Crystal record: SrFeN2 (P21/c)

The starting structure is a guess, made by putting other elements into another crystal's structure, and relaxing or resizing it with learned potentials.

Method
We optimised the atoms and lattice with plane-wave r2SCAN in our DFT code, keeping the symmetry. We then ran the hybrid HSE06 (our DFT code) on the result. For comparison we relaxed it with PBEsol (our DFT code).

Computing times, on virtual CPUs of a shared AMD EPYC server
Method | k-points | One run
r2SCAN (our DFT code) | 7×5×7 | 2.3 min on 2 CPUs
r2SCAN (VASP) | 7×5×7 | not given
PBEsol (our DFT code) | 7×5×7 | 69 s on 2 CPUs
r2SCAN+rVV10 (our DFT code) | 7×5×7 | 80 s on 2 CPUs
HSE06 (our DFT code) | 7×5×7 | 5.6 min on 12 CPUs
One run is the wall time to compute the 16-atom cell from scratch, at fixed geometry with those k-points, plus any analysis of its bands, orbitals and charges, which differs between methods.

The properties listed below are for a state with no moment on Fe. HSE06 tends to make a metal's bands too wide and its moments too large, so a GGA is often nearer to measurement. The density of states is a broadened average over interpolated bands, and can be 20% or more from the value at the Fermi level itself.

Structure
data_SrFeN2
_symmetry_space_group_name_H-M 'P21/c'
_symmetry_Int_Tables_number 14
_cell_length_a 5.95
_cell_length_b 7.759
_cell_length_c 5.44
_cell_angle_alpha 90
_cell_angle_beta 115.32
_cell_angle_gamma 90
loop_
_atom_site_label
_atom_site_fract_x
_atom_site_fract_y
_atom_site_fract_z
N1 0.258 0.4283 0.3955
N2 0.352 0.6983 0.0787
Fe1 0.5928 0.1348 0.0977
Sr1 0.1765 0.0892 0.3339

Properties
Property | Method and value
Formation energy (eV/atom) | r2SCAN gives −0.508, PBEsol gives −0.620
Volume per atom (Å³) | r2SCAN gives 14.19, PBEsol gives 13.92
Bulk modulus (GPa) | PBEsol gives 104
Density of states within 0.4 eV of E_F (states/eV per atom) | r2SCAN gives 0.56, HSE06 gives 0.23, PBEsol gives 0.59
Shear modulus (GPa) | PBEsol gives 31
Debye temperature from elasticity (K) | PBEsol gives 342

It has no band gap in r2SCAN, and the states at the Fermi level are mainly Fe d. It has none in HSE06 either.

Stability
At 0 K, PBEsol finds no imaginary vibration at the zone centre.